Relaxed crystal structures

La5B2N6 (C2/m), relaxed in r2SCAN:
{"group": "C2/m", "cell": {"a": 12.557, "b": 3.699, "c": 9.046, "beta": 105.52}, "sites": [["La", "2a", 0, 0, 0], ["La", "4i", 0.3082, 0, 0.1815], ["La", "4i", 0.3751, 0, 0.6258], ["B", "4i", 0.0546, 0, 0.5889], ["N", "4i", 0.0257, 0, 0.7364], ["N", "4i", 0.1707, 0, 0.5824], ["N", "4i", 0.3437, 0, 0.9219]]}

Ti4AlBN2 (P63/mmc), relaxed in r2SCAN:
{"group": "P6_3/mmc", "cell": {"a": 3.047, "c": 23.545}, "sites": [["Al", "2c", "1/3", "2/3", 0.25], ["Ti", "4e", 0, 0, 0.1555], ["Ti", "4f", "1/3", "2/3", 0.0542], ["B", "2a", 0, 0, 0], ["N", "4f", "1/3", "2/3", 0.61]]}

Ti2WB2 (P4/mbm), relaxed in r2SCAN:
{"group": "P4/mbm", "cell": {"a": 6.015, "c": 3.172}, "sites": [["Ti", "4g", 0.1815, 0.6815, 0], ["W", "2b", 0, 0, 0.5], ["B", "4h", 0.3928, 0.8928, 0.5]]}
